Relaxed point defects in PdS2 (Pbca)

Each is one defect in a periodic cell, named by the atoms that it adds and removes. Nearby atoms may have rearranged, and its site needn't be the most stable one. Unless it was free, the lattice is the bulk crystal's, which may come from another functional.

One S vacancy (Pd16S31, charge -2), loosely relaxed in r2SCAN+rVV10:
47
Lattice="5.4792 -5.5618 -7.5117 5.4792 5.5618 -7.5117 5.4792 -5.5618 7.5117" pbc="T T T"
Pd 10.919 -0.027 -14.97
S 10.692 -0.402 -11.095
S 8.819 2.106 -10.557
S 11.484 -3.419 -8.185
S 6.012 -3.422 -8.058
S 7.619 -0.653 -8.117
S 6.01 2.133 -8.1
Pd 10.934 -0.031 -7.672
Pd 8.206 -2.808 -7.472
Pd 13.672 -2.806 -7.549
Pd 5.447 -0.033 -7.463
Pd 8.205 2.754 -7.515
S 14.203 -4.969 -6.884
S 10.406 -2.17 -6.922
S 8.794 0.59 -6.937
S 8.776 -4.968 -6.838
S 7.657 -7.653 -4.435
S 13.155 -7.7 -4.386
S 11.545 -4.937 -4.363
S 6.014 0.609 -4.364
S 7.604 -2.243 -4.284
Pd 13.774 -5.514 -3.864
Pd 5.512 2.816 -3.874
Pd 10.955 -8.32 -3.779
Pd 11.014 -2.769 -3.716
Pd 8.185 -0.031 -3.736
Pd 2.768 0.072 -3.684
Pd 8.132 -5.577 -3.603
Pd 5.567 -2.732 -3.257
S 10.367 -6.171 -3.187
S 10.403 -0.608 -3.157
S 8.765 2.171 -3.228
S 8.824 -3.405 -3.119
S 3.344 2.255 -3.141
S 4.901 -0.51 -3.022
S 6.002 -3.424 -0.842
S 7.659 -6.216 -0.734
S 7.653 -0.626 -0.687
S 2.147 -0.629 -0.556
Pd 8.191 -2.812 -0.113
Pd 5.454 -0.027 -0.061
S 4.946 -2.213 0.538
S 8.706 -4.971 0.571
S 10.342 -2.199 0.637
S 10.354 -7.753 0.691
S 6.055 -4.928 3.133
S 7.742 -7.725 3.248

One S vacancy (Pd16S31, charge -4), relaxed in r2SCAN+rVV10:
47
Lattice="5.4792 -5.5618 -7.5117 5.4792 5.5618 -7.5117 5.4792 -5.5618 7.5117" pbc="T T T"
Pd 10.97 -0.03 -14.891
Pd 11.032 -2.622 -11.468
Pd 8.308 0.07 -11.373
S 10.946 -0.013 -11.272
S 8.729 2.12 -10.471
S 11.517 -3.402 -8.162
S 7.639 -0.62 -8.168
S 6.014 -3.427 -8.095
S 6.011 2.189 -8.114
Pd 8.22 -2.782 -7.515
S 8.8 0.604 -6.963
S 8.804 -4.944 -6.865
S 10.429 -2.135 -6.939
S 14.241 -4.949 -6.829
S 7.714 -7.687 -4.566
S 11.526 -4.947 -4.382
S 7.549 -2.281 -4.385
S 6.005 0.641 -4.377
S 13.184 -7.689 -4.337
Pd 10.995 -8.333 -3.756
Pd 10.929 -2.795 -3.769
Pd 8.164 -0.052 -3.841
Pd 8.133 -5.635 -3.659
Pd 2.801 0.049 -3.686
Pd 5.414 -2.943 -3.551
S 8.748 2.155 -3.279
S 8.74 -3.438 -3.19
S 4.96 -0.64 -3.152
S 10.37 -0.625 -3.183
S 10.398 -6.184 -3.136
S 3.414 2.278 -3.137
S 6.059 -3.366 -0.756
S 7.681 -6.177 -0.704
S 2.166 -0.604 -0.562
S 7.714 -0.604 -0.649
Pd 5.472 -5.536 -0.154
Pd 8.219 -8.344 -0.007
Pd 10.931 -5.545 0.006
Pd 2.742 -2.782 -0.004
Pd 8.22 -2.782 -0.01
Pd 5.512 -0.019 -0.022
S 10.4 -7.721 0.636
S 8.728 -4.959 0.627
S 4.953 -2.191 0.584
S 10.381 -2.198 0.734
S 6.076 -4.94 3.163
S 7.697 -7.72 3.266

One S vacancy (Pd16S31, charge -3, atomic moments summing to 0.8 μB), loosely relaxed in r2SCAN+rVV10:
47
Lattice="5.4792 -5.5618 -7.5117 5.4792 5.5618 -7.5117 5.4792 -5.5618 7.5117" pbc="T T T"
Pd 10.984 -2.719 -11.342
S 10.603 -0.401 -11.036
S 8.796 2.103 -10.561
S 11.472 -3.426 -8.184
S 6.015 -3.422 -8.055
S 7.623 -0.646 -8.109
S 6.016 2.144 -8.102
Pd 10.929 -0.029 -7.721
Pd 13.666 -2.808 -7.577
Pd 16.393 -5.59 -7.455
Pd 8.208 -2.806 -7.459
Pd 8.211 2.756 -7.501
S 14.194 -4.97 -6.895
S 10.409 -2.159 -6.927
S 8.807 0.593 -6.931
S 8.771 -4.969 -6.811
S 13.163 -7.707 -4.404
S 7.644 -7.638 -4.439
S 11.53 -4.959 -4.342
S 7.592 -2.234 -4.277
S 6.016 0.637 -4.35
Pd 13.75 -5.52 -3.862
Pd 8.187 -0.018 -3.754
Pd 11.009 -2.764 -3.743
Pd 2.77 0.066 -3.701
Pd 8.189 -5.585 -3.503
Pd 5.554 -2.756 -3.221
S 10.406 -0.606 -3.185
S 8.774 2.181 -3.232
S 10.459 -6.211 -3.081
S 8.84 -3.395 -3.141
S 3.336 2.251 -3.142
S 4.904 -0.507 -3.031
S 5.997 -3.418 -0.878
S 7.662 -6.216 -0.788
S 7.648 -0.629 -0.7
S 2.15 -0.628 -0.538
Pd 8.188 -2.817 -0.139
Pd 10.921 -5.588 0.028
Pd 5.453 -0.029 -0.045
S 8.693 -4.979 0.542
S 4.955 -2.217 0.552
S 10.336 -2.202 0.636
S 10.346 -7.746 0.678
S 6.06 -4.938 3.099
S 7.754 -7.726 3.215
Pd 5.508 -2.773 3.728

One interstitial Pd atom (Pd17S32, charge +2), relaxed in r2SCAN+rVV10:
49
Lattice="5.4792 -5.5618 -7.5117 5.4792 5.5618 -7.5117 5.4792 -5.5618 7.5117" pbc="T T T"
Pd 8.279 -0.054 -11.153
S 10.484 -0.648 -10.692
S 11.541 -3.405 -8.489
S 7.584 -0.579 -8.208
S 5.968 2.189 -8.135
Pd 8.138 -2.768 -7.713
Pd 13.651 -2.771 -7.614
Pd 10.925 0.032 -7.645
Pd 8.174 2.785 -7.565
Pd 16.362 -5.555 -7.498
S 10.323 -2.155 -7.3
S 8.752 -4.923 -7.05
S 8.742 0.609 -6.957
S 14.162 -4.932 -6.902
Pd 10.987 -3.697 -5.765
S 7.7 -7.745 -4.445
S 13.152 -7.747 -4.369
S 6.088 -4.953 -4.423
S 7.735 -2.207 -4.352
S 6.058 0.565 -4.431
S 11.588 -4.954 -4
Pd 5.519 2.746 -3.817
Pd 8.24 -5.591 -3.729
Pd 5.543 -2.806 -3.738
Pd 2.765 -0.037 -3.681
Pd 8.229 -0.035 -3.747
Pd 11.004 -2.801 -3.284
S 3.327 2.141 -3.161
S 8.779 2.141 -3.178
S 4.977 -0.631 -3.128
S 10.361 -6.291 -3.027
S 3.404 -3.446 -3.017
S 8.72 -3.428 -2.984
S 10.396 -0.577 -2.997
S 7.655 -6.137 -0.678
S 6.01 -3.361 -0.653
S 2.08 -0.638 -0.687
S 7.678 -0.621 -0.704
S 11.405 -8.946 -0.615
Pd 5.421 0.015 -0.302
Pd 10.888 -5.554 0.004
Pd 8.189 -2.777 -0.004
S 4.877 -2.112 0.548
S 10.32 -7.716 0.654
S 8.712 -4.947 0.651
S 10.359 -2.16 0.661
S 6.045 -5.024 3.178
S 7.668 -7.782 3.357
Pd 5.509 -2.837 3.787

One interstitial Pd atom (Pd17S32, charge -2), loosely relaxed in r2SCAN+rVV10:
49
Lattice="5.4792 -5.5618 -7.5117 5.4792 5.5618 -7.5117 5.4792 -5.5618 7.5117" pbc="T T T"
Pd 10.922 -2.806 -11.139
Pd 8.226 -0.047 -11.107
S 10.3 -0.738 -10.341
S 6.114 -3.406 -8.176
S 11.475 -3.333 -8.168
S 7.625 -0.614 -8.12
Pd 13.683 -2.777 -7.651
Pd 8.122 2.761 -7.678
Pd 10.935 -5.507 -7.541
Pd 8.332 -2.676 -7.355
S 14.212 -4.983 -7.129
S 10.496 -2.039 -6.857
S 8.75 0.665 -6.903
Pd 7.257 -5.236 -6.498
S 9.334 -4.531 -6.235
S 6.166 -4.877 -4.532
S 7.711 -2.145 -4.396
S 6.033 0.657 -4.416
S 7.589 -7.681 -4.266
S 13.15 -7.736 -4.339
S 11.595 -4.953 -4.232
Pd 5.54 -2.756 -3.866
Pd 8.213 0.021 -3.793
Pd 10.984 -2.777 -3.674
Pd 8.226 -5.535 -3.632
S 3.393 -3.427 -3.178
S 4.928 -0.62 -3.196
S 10.371 -0.593 -3.188
S 10.423 -6.196 -3.067
S 3.247 2.103 -3.096
S 8.766 2.166 -3.124
S 8.761 -3.327 -3.038
S 2.062 -0.751 -1.038
S 7.559 -0.647 -0.779
S 7.648 -6.139 -0.675
S 11.441 -3.485 -0.713
S 5.941 -3.313 -0.683
Pd 10.746 -0.091 -0.573
Pd 5.44 -5.497 -0.119
Pd 8.146 -2.796 -0.07
Pd 10.92 -5.597 -0.003
S 10.344 -2.171 0.444
S 10.377 -7.799 0.538
S 8.728 -4.943 0.628
S 4.789 -2.089 0.553
S 7.674 -7.789 3.119
S 6.035 -4.941 3.073
Pd 8.199 -5.603 3.74
Pd 5.466 -2.783 3.723

One interstitial Pd atom (Pd17S32, charge -4), relaxed in r2SCAN+rVV10:
49
Lattice="5.4792 -5.5618 -7.5117 5.4792 5.5618 -7.5117 5.4792 -5.5618 7.5117" pbc="T T T"
Pd 8.221 -0.072 -11.215
Pd 10.902 -2.858 -11.13
S 8.82 2.092 -10.637
S 10.061 -0.975 -10.053
S 7.537 -0.469 -8.193
S 11.532 -3.378 -8.132
S 6.03 2.198 -8.075
Pd 8.394 -2.593 -7.941
Pd 10.895 0.033 -7.605
Pd 8.21 2.774 -7.488
S 8.807 -4.928 -7.113
S 14.302 -4.922 -7.022
S 10.441 -2.205 -6.86
S 8.712 0.583 -6.827
Pd 6.945 -3.764 -5.984
S 11.543 -4.985 -4.47
S 13.16 -7.809 -4.397
S 6.026 0.592 -4.416
S 7.555 -7.66 -4.295
S 7.719 -2.222 -4.316
S 6.068 -4.953 -4.23
Pd 11.024 -2.824 -3.728
Pd 8.205 -0.002 -3.692
Pd 8.224 -5.564 -3.603
Pd 5.52 -2.773 -3.638
S 10.452 -6.195 -3.201
S 8.761 2.192 -3.171
S 10.389 -0.673 -3.079
S 4.906 -0.615 -3.142
S 3.239 2.055 -3.114
S 8.844 -3.412 -3.003
S 11.496 -8.925 -0.92
S 2.234 -0.69 -0.758
S 7.618 -6.118 -0.676
S 7.728 -0.638 -0.685
S 6.038 -3.378 -0.604
Pd 8.281 -8.273 -0.188
Pd 5.527 0.001 -0.059
Pd 10.886 -5.476 0.004
Pd 8.227 -2.78 0.003
S 10.425 -7.743 0.452
S 4.928 -2.138 0.624
S 10.415 -2.099 0.635
S 8.682 -4.975 0.705
S 7.715 -7.822 3.095
S 5.999 -5.024 3.127
Pd 8.196 -5.64 3.717
Pd 5.469 -2.814 3.713
Pd 5.494 -5.527 7.329

One interstitial Pd atom (Pd17S32, charge -3, atomic moments summing to 0.8 μB), relaxed in r2SCAN+rVV10:
49
Lattice="5.4792 -5.5618 -7.5117 5.4792 5.5618 -7.5117 5.4792 -5.5618 7.5117" pbc="T T T"
Pd 8.219 -0.067 -11.224
Pd 10.903 -2.852 -11.127
S 8.812 2.096 -10.638
S 10.07 -0.954 -10.076
S 7.581 -0.486 -8.201
S 11.528 -3.37 -8.148
S 6.037 2.191 -8.09
Pd 8.334 -2.667 -7.929
Pd 10.935 0.02 -7.569
S 8.794 -4.916 -7.055
S 14.305 -4.933 -7.017
S 10.422 -2.17 -6.897
S 8.745 0.605 -6.857
Pd 6.869 -3.796 -5.977
S 11.541 -4.986 -4.472
S 13.159 -7.801 -4.4
S 6.028 0.598 -4.412
S 7.558 -7.667 -4.299
S 7.709 -2.226 -4.322
S 6.061 -4.965 -4.192
Pd 11.02 -2.826 -3.737
Pd 8.205 -0.01 -3.707
Pd 8.223 -5.572 -3.596
Pd 5.515 -2.776 -3.625
S 10.453 -6.197 -3.198
S 8.761 2.182 -3.179
S 10.388 -0.674 -3.1
S 4.904 -0.614 -3.143
S 3.242 2.058 -3.127
S 8.843 -3.414 -3.022
S 11.483 -8.909 -0.927
S 2.227 -0.664 -0.74
S 7.713 -0.632 -0.708
S 7.655 -6.126 -0.644
S 6.038 -3.376 -0.601
Pd 8.254 -8.308 -0.129
Pd 10.926 -5.503 0.023
Pd 2.745 -2.776 0.021
Pd 8.232 -2.767 -0.004
Pd 5.523 0.013 -0.047
S 10.426 -7.73 0.479
S 4.926 -2.131 0.634
S 10.412 -2.098 0.615
S 8.725 -4.938 0.687
S 7.711 -7.817 3.091
S 6.004 -5.017 3.121
Pd 8.197 -5.64 3.715
Pd 5.471 -2.814 3.707
Pd 5.489 -5.532 7.299

One interstitial S atom (Pd16S33, charge -2), loosely relaxed in r2SCAN+rVV10:
49
Lattice="5.4792 -5.5618 -7.5117 5.4792 5.5618 -7.5117 5.4792 -5.5618 7.5117" pbc="T T T"
Pd 8.24 -0.051 -11.134
S 10.453 -0.675 -10.675
S 8.809 2.095 -10.488
S 11.66 -3.368 -8.706
S 5.999 -3.382 -8.196
S 7.575 -0.529 -8.077
S 5.973 2.177 -8.051
Pd 16.389 -5.552 -7.5
Pd 8.132 -2.706 -7.547
Pd 10.874 0.07 -7.461
S 14.174 -4.953 -7.082
S 8.802 -4.89 -7.139
S 8.67 0.709 -6.823
S 11.319 -3.406 -6.54
S 10.024 -1.895 -6.448
S 7.73 -7.754 -4.489
S 6.05 -4.981 -4.405
S 6.042 0.523 -4.406
S 13.172 -7.755 -4.34
S 7.639 -2.261 -4.334
S 13.144 -2.234 -4.184
S 11.521 -5.015 -4.105
Pd 8.221 -0.094 -3.77
Pd 5.52 2.702 -3.816
Pd 8.213 -5.627 -3.72
Pd 5.497 -2.855 -3.686
Pd 2.765 -0.055 -3.669
Pd 10.962 -2.833 -3.508
S 8.809 2.114 -3.255
S 4.95 -0.661 -3.076
S 10.397 -0.625 -3.066
S 3.318 2.12 -3.106
S 10.363 -6.315 -2.997
S 8.73 -3.46 -3.032
S 7.768 -0.689 -0.878
S 7.525 -6.153 -0.664
S 2.083 -0.595 -0.667
S 5.986 -3.389 -0.648
Pd 5.453 -0.015 -0.54
Pd 8.303 -8.288 -0.362
Pd 8.179 -2.793 -0.055
Pd 10.87 -5.557 0.024
Pd 2.697 -2.727 -0.014
S 4.914 -2.075 0.514
S 10.341 -7.751 0.579
S 8.665 -4.975 0.634
S 10.322 -2.143 0.671
S 6.076 -5.027 3.149
Pd 5.515 -2.855 3.75

One interstitial S atom (Pd16S33, charge -4), loosely relaxed in r2SCAN+rVV10:
49
Lattice="5.4792 -5.5618 -7.5117 5.4792 5.5618 -7.5117 5.4792 -5.5618 7.5117" pbc="T T T"
Pd 10.917 -2.819 -11.206
Pd 8.249 -0.012 -11.052
S 10.437 -0.661 -10.531
S 11.482 -3.414 -8.215
S 7.506 -0.452 -8.214
Pd 8.164 -2.648 -8.095
S 6.005 2.196 -8.06
Pd 10.836 0.007 -7.638
S 14.197 -5.002 -7.137
S 10.252 -2.237 -7.093
S 8.706 0.626 -6.906
S 7.903 -4.705 -6.841
S 9.614 -5.136 -5.946
S 5.923 0.577 -4.47
S 7.687 -2.284 -4.416
S 13.156 -2.241 -4.368
S 7.592 -7.677 -4.337
S 13.162 -7.694 -4.339
S 6.021 -4.979 -4.259
S 11.586 -4.948 -4.008
Pd 8.133 0.023 -3.804
Pd 5.529 -2.733 -3.683
Pd 11.029 -2.696 -3.589
Pd 8.182 -5.555 -3.522
S 10.313 -0.56 -3.21
S 8.737 2.149 -3.246
S 4.87 -0.597 -3.137
S 3.249 2.16 -3.076
S 3.321 -3.361 -3.045
S 8.779 -3.351 -3.012
S 10.447 -6.259 -2.924
S 11.288 -8.903 -0.984
S 7.708 -0.68 -0.935
S 2.141 -0.596 -0.783
S 5.992 -3.441 -0.729
S 7.583 -6.161 -0.598
Pd 10.823 -0.005 -0.369
Pd 8.201 -8.302 -0.056
Pd 8.18 -2.809 -0.146
Pd 5.622 -0.054 -0.092
Pd 10.837 -5.479 0.023
Pd 2.7 -2.719 -0.023
S 10.407 -7.83 0.536
S 4.971 -2.177 0.559
S 10.327 -2.079 0.56
S 8.649 -4.962 0.721
S 5.982 -4.98 3.005
Pd 5.445 -2.8 3.71
Pd 8.13 -5.538 3.827

One interstitial S atom (Pd16S33, charge -1, atomic moments summing to 0.8 μB), loosely relaxed in r2SCAN+rVV10:
49
Lattice="5.4792 -5.5618 -7.5117 5.4792 5.5618 -7.5117 5.4792 -5.5618 7.5117" pbc="T T T"
Pd 8.241 -0.065 -11.136
S 10.458 -0.682 -10.668
S 8.814 2.085 -10.489
S 11.624 -3.378 -8.655
S 5.993 -3.384 -8.206
S 7.589 -0.523 -8.102
S 5.981 2.188 -8.066
Pd 8.12 -2.698 -7.555
Pd 16.39 -5.552 -7.521
Pd 10.871 0.071 -7.442
S 8.798 -4.884 -7.13
S 14.182 -4.939 -7.077
S 8.677 0.715 -6.828
S 11.297 -3.374 -6.526
S 9.997 -1.865 -6.457
S 7.703 -7.771 -4.448
S 13.161 -7.754 -4.358
S 6.056 -4.983 -4.404
S 6.035 0.526 -4.41
S 7.639 -2.25 -4.322
S 13.155 -2.24 -4.196
S 11.529 -5.027 -4.124
Pd 8.214 -0.076 -3.756
Pd 5.521 2.706 -3.812
Pd 8.225 -5.632 -3.728
Pd 5.497 -2.853 -3.667
Pd 2.763 -0.056 -3.676
Pd 10.975 -2.843 -3.521
S 8.807 2.099 -3.21
S 8.747 -3.469 -3.051
S 4.948 -0.668 -3.088
S 10.402 -0.64 -3.079
S 3.325 2.121 -3.136
S 10.367 -6.314 -3
S 7.752 -0.691 -0.844
S 7.537 -6.142 -0.671
S 2.09 -0.592 -0.678
S 5.993 -3.392 -0.648
Pd 5.473 -0.045 -0.495
Pd 8.288 -8.302 -0.375
Pd 10.879 -5.547 -0.001
Pd 8.19 -2.795 -0.042
Pd 2.7 -2.723 -0.018
S 10.33 -7.738 0.545
S 4.911 -2.086 0.533
S 8.682 -4.975 0.625
S 10.33 -2.139 0.667
S 6.073 -5.026 3.152
Pd 5.509 -2.856 3.756

One interstitial S atom (Pd16S33, charge -5, atomic moments summing to 0.8 μB), loosely relaxed in r2SCAN+rVV10:
49
Lattice="5.4792 -5.5618 -7.5117 5.4792 5.5618 -7.5117 5.4792 -5.5618 7.5117" pbc="T T T"
Pd 10.946 -2.801 -11.189
Pd 8.255 -0.028 -11.02
S 8.77 2.2 -10.555
S 10.437 -0.652 -10.546
S 11.483 -3.418 -8.194
S 7.517 -0.451 -8.214
Pd 8.166 -2.655 -8.105
S 6.017 2.199 -8.062
Pd 10.837 0.017 -7.663
S 14.208 -5 -7.135
S 10.252 -2.228 -7.093
S 8.717 0.622 -6.904
S 7.905 -4.702 -6.825
S 9.601 -5.139 -5.904
S 5.927 0.568 -4.472
S 7.608 -7.711 -4.395
S 13.19 -7.725 -4.379
S 7.661 -2.27 -4.39
S 5.984 -4.978 -4.29
S 13.132 -2.219 -4.338
S 11.578 -4.961 -3.975
Pd 8.108 0.037 -3.815
Pd 5.484 -2.755 -3.703
Pd 10.996 -2.717 -3.588
Pd 8.185 -5.569 -3.474
S 10.303 -0.559 -3.231
S 8.753 2.154 -3.248
S 4.865 -0.598 -3.148
S 3.275 2.169 -3.061
S 8.751 -3.343 -3.001
S 10.459 -6.271 -2.903
S 11.295 -8.907 -0.991
S 7.703 -0.663 -0.936
S 2.15 -0.589 -0.78
S 5.989 -3.428 -0.738
S 7.588 -6.161 -0.633
Pd 10.834 -0.009 -0.371
Pd 8.187 -2.796 -0.176
Pd 8.207 -8.3 -0.056
Pd 5.626 -0.048 -0.055
Pd 10.841 -5.477 0.012
Pd 2.714 -2.709 -0.015
S 10.416 -7.825 0.525
S 4.979 -2.183 0.575
S 10.334 -2.084 0.556
S 8.648 -4.968 0.692
S 5.99 -4.999 2.988
Pd 5.474 -2.791 3.726
Pd 8.106 -5.511 3.83

Pd in place of one S atom (Pd17S31, charge -2), loosely relaxed in r2SCAN+rVV10:
48
Lattice="5.4792 -5.5618 -7.5117 5.4792 5.5618 -7.5117 5.4792 -5.5618 7.5117" pbc="T T T"
S 10.635 -0.464 -11.107
S 11.328 -3.38 -8.059
S 7.555 -0.575 -8.128
Pd 13.543 -2.752 -7.527
Pd 10.829 0.036 -7.512
Pd 8.087 2.819 -7.503
Pd 8.073 -2.736 -7.445
Pd 10.785 -5.507 -7.264
S 14.135 -4.914 -6.912
S 8.664 0.659 -6.875
S 10.272 -2.106 -6.815
S 8.459 -4.913 -6.694
Pd 6.603 -5.076 -5.178
S 13.227 -7.784 -4.381
S 7.806 -2.265 -4.384
S 7.796 -7.688 -4.317
S 11.577 -5.002 -4.315
S 6.158 0.595 -4.346
Pd 13.819 -5.574 -3.997
Pd 5.631 -2.818 -3.815
Pd 5.601 2.789 -3.816
Pd 11.073 -8.389 -3.681
Pd 8.316 -0.064 -3.732
Pd 2.879 0.005 -3.706
Pd 11.099 -2.816 -3.632
Pd 8.425 -5.613 -3.512
S 3.487 -3.503 -3.25
S 5.034 -0.662 -3.146
S 10.49 -0.654 -3.079
S 8.871 2.111 -3.094
S 3.443 2.19 -3.122
S 10.602 -6.244 -2.96
S 8.893 -3.419 -3.041
S 11.393 -8.907 -0.663
S 7.512 -6.154 -0.663
S 5.89 -3.355 -0.623
S 11.401 -3.386 -0.626
S 2.102 -0.578 -0.642
S 7.457 -0.577 -0.562
Pd 10.803 0.028 -0.118
Pd 10.825 -5.535 0
Pd 8.082 -2.745 0.002
S 10.266 -7.707 0.61
S 8.633 -4.926 0.599
S 10.283 -2.141 0.603
S 4.779 -2.173 0.7
S 7.775 -7.744 3.193
S 6.139 -4.986 3.192

Pd in place of one S atom (Pd17S31, charge -4), loosely relaxed in r2SCAN+rVV10:
48
Lattice="5.4792 -5.5618 -7.5117 5.4792 5.5618 -7.5117 5.4792 -5.5618 7.5117" pbc="T T T"
Pd 11.051 -2.747 -11.292
S 10.581 -0.458 -11.033
S 8.907 2.046 -10.731
S 7.57 -0.547 -8.131
S 11.328 -3.39 -7.995
Pd 10.814 0.066 -7.55
Pd 13.557 -2.744 -7.537
Pd 8.08 -2.71 -7.412
Pd 8.076 2.814 -7.407
Pd 10.938 -5.558 -7.164
S 14.17 -4.922 -6.967
S 8.672 0.666 -6.853
S 10.304 -2.067 -6.808
S 8.425 -4.869 -6.57
Pd 6.586 -5.185 -5.115
S 13.237 -7.8 -4.416
S 7.742 -7.67 -4.391
S 11.551 -5.037 -4.347
S 7.743 -2.287 -4.34
S 6.132 0.62 -4.343
Pd 13.792 -5.58 -4.009
Pd 5.567 -2.867 -3.76
Pd 8.299 -0.068 -3.759
Pd 11.066 -2.827 -3.685
Pd 2.865 -0.004 -3.721
Pd 8.454 -5.663 -3.442
S 5.017 -0.655 -3.163
S 8.874 2.111 -3.153
S 8.888 -3.447 -3.053
S 10.472 -0.659 -3.116
S 3.413 2.184 -3.112
S 10.669 -6.298 -2.93
S 7.516 -6.144 -0.692
S 5.869 -3.298 -0.653
S 11.419 -3.336 -0.683
S 7.523 -0.552 -0.66
S 11.421 -8.907 -0.643
S 2.17 -0.527 -0.57
Pd 10.866 0.014 -0.093
Pd 10.829 -5.491 -0.041
Pd 8.078 -2.738 -0.047
S 10.292 -7.682 0.592
S 8.631 -4.907 0.552
S 10.268 -2.14 0.562
S 4.794 -2.165 0.762
S 6.13 -5.014 3.142
S 7.768 -7.752 3.169
Pd 5.6 -2.849 3.751

S in place of one Pd atom (Pd15S33, charge -2), relaxed in r2SCAN+rVV10:
48
Lattice="5.4792 -5.5618 -7.5117 5.4792 5.5618 -7.5117 5.4792 -5.5618 7.5117" pbc="T T T"
S 13.14 -2.216 -11.903
S 10.396 -0.663 -10.652
S 8.746 2.112 -10.63
S 11.56 -3.373 -8.073
S 7.618 -0.571 -8.057
S 6.042 2.203 -8.069
Pd 8.182 -2.758 -7.539
Pd 10.997 -5.536 -7.406
Pd 5.484 0.064 -7.365
S 8.74 -5.001 -7.072
S 10.384 -2.151 -6.889
S 8.792 0.605 -6.81
S 14.238 -4.845 -6.661
S 4.835 -2.019 -6.568
S 13.134 -7.785 -4.384
S 6.004 -4.996 -4.417
S 11.498 -5.034 -4.423
S 7.62 -2.23 -4.437
S 13.123 -2.212 -4.373
S 6.011 0.573 -4.406
Pd 10.926 -2.869 -3.876
Pd 8.194 -5.609 -3.792
Pd 13.684 -5.619 -3.776
Pd 5.433 -2.821 -3.797
Pd 8.195 -0.056 -3.845
Pd 5.461 2.742 -3.822
Pd 2.723 -0.041 -3.732
S 10.35 -0.735 -3.266
S 10.369 -6.229 -3.152
S 8.75 -3.452 -3.186
S 4.927 -0.649 -3.111
S 3.313 2.128 -3.149
S 8.746 2.085 -3.124
S 11.584 -8.77 -0.96
S 2.48 -0.758 -0.9
S 11.007 -10.556 -0.668
S 7.689 -6.139 -0.558
S 6.079 -3.361 -0.568
S 7.724 -0.512 -0.414
Pd 5.502 -5.538 0.039
Pd 2.79 -2.793 0.071
Pd 8.248 -2.726 0.106
Pd 8.179 -8.268 0.231
S 8.778 -4.871 0.681
S 4.959 -2.161 0.698
S 10.437 -2.125 0.7
S 6.025 -5.006 3.112
Pd 5.45 -2.846 3.754

One Pd vacancy (Pd39S80, charge -2), relaxed in r2SCAN+rVV10:
119
Lattice="-10.9584 5.5618 7.5117 -10.9584 5.5618 -7.5117 -5.4792 -11.1235 7.5117" pbc="T T T"
S -8.792 3.39 -4.439
Pd -10.964 2.785 -3.834
Pd -13.691 5.562 -3.814
S -13.114 2.172 -3.159
S -7.659 2.18 -3.166
S -11.519 4.956 -3.208
S -14.3 -0.635 -0.614
S -8.807 -0.615 -0.612
S -15.865 2.185 -0.614
S -10.398 2.169 -0.623
S -4.901 2.156 -0.6
S -14.264 4.955 -0.605
S -15.853 7.733 -0.608
S -15.879 -3.478 -0.504
Pd -13.716 -2.793 -0.022
Pd -8.219 -2.781 -0.001
Pd -16.468 0.009 -0.006
Pd -10.971 0.001 -0.002
Pd -5.499 -0.018 0.021
Pd -13.701 2.789 0.004
Pd -8.233 2.779 -0.01
Pd -16.427 5.568 0.021
Pd -10.959 5.561 0
Pd -19.168 8.346 -0.042
S -13.145 -4.996 0.499
S -16.99 -2.168 0.605
S -11.544 -2.171 0.598
S -6.055 -2.177 0.631
S -18.624 0.608 0.615
S -13.142 0.607 0.601
S -7.672 0.617 0.621
S -17.013 3.402 0.624
S -11.533 3.395 0.624
S -18.597 6.18 0.621
S -13.117 6.177 0.636
S -2.226 0.632 0.761
S -15.872 -4.948 3.038
S -10.382 -4.955 3.113
S -19.752 -2.165 3.135
S -14.272 -2.16 3.096
S -8.792 -2.17 3.134
S -3.328 -2.174 3.131
S -21.337 0.607 3.125
S -15.863 0.622 3.143
S -10.392 0.62 3.144
S -4.918 0.607 3.132
S -19.739 3.395 3.129
S -21.34 6.172 3.104
S -4.913 -4.952 3.16
S -14.261 3.401 3.187
S -8.801 3.398 3.161
S -15.849 6.17 3.17
Pd -13.709 -5.562 3.687
Pd -16.439 -2.784 3.699
Pd -10.963 -2.785 3.727
Pd -21.91 2.779 3.732
Pd -19.174 5.566 3.743
Pd -8.221 -5.568 3.767
Pd -5.485 -2.782 3.778
Pd -19.169 0 3.752
Pd -13.698 -0.001 3.755
Pd -8.227 -0.003 3.758
Pd -16.434 2.783 3.784
Pd -10.957 2.781 3.813
Pd -5.479 2.779 3.755
Pd -13.687 5.56 3.824
Pd -16.437 8.341 3.755
S -11.546 -6.173 4.34
S -13.135 -3.403 4.325
S -6.055 -6.174 4.407
S -18.595 -3.4 4.351
S -7.657 -3.397 4.381
S -22.477 -0.61 4.379
S -17.004 -0.622 4.367
S -11.533 -0.623 4.369
S -6.059 -0.61 4.385
S -24.068 2.172 4.38
S -18.604 2.167 4.376
S -13.124 2.157 4.414
S -7.643 2.162 4.376
S -22.482 4.95 4.351
S -17.014 4.953 4.398
S -11.524 4.946 4.474
S -25.17 -0.633 6.751
S -14.279 -6.177 6.877
S -8.8 -6.181 6.89
S -15.863 -3.396 6.888
S -10.384 -3.404 6.887
S -19.724 -0.617 6.89
S -14.254 -0.607 6.91
S -8.772 -0.609 6.896
S -21.341 2.177 6.88
S -15.852 2.17 6.913
S -10.406 2.168 6.905
S -14.25 4.996 7.013
Pd -10.969 -5.57 7.491
Pd -19.163 -2.779 7.523
Pd -13.695 -2.789 7.507
Pd -8.219 -2.782 7.511
Pd -21.897 0.017 7.491
Pd -16.425 -0.001 7.513
Pd -10.928 -0.008 7.517
Pd -13.68 2.793 7.533
Pd -8.228 -8.347 7.553
S -11.517 3.477 8.016
S -11.543 -7.734 8.12
S -13.132 -4.955 8.117
S -22.495 -2.157 8.112
S -16.997 -2.169 8.134
S -11.531 -2.186 8.124
S -18.589 0.615 8.123
S -13.096 0.635 8.125
S -15.877 -4.958 10.721
S -19.737 -2.182 10.677
S -14.281 -2.175 10.67
Pd -13.705 -5.565 11.327
Pd -16.431 -2.787 11.345
Pd -13.698 -0.001 11.267
S -18.604 -3.392 11.95
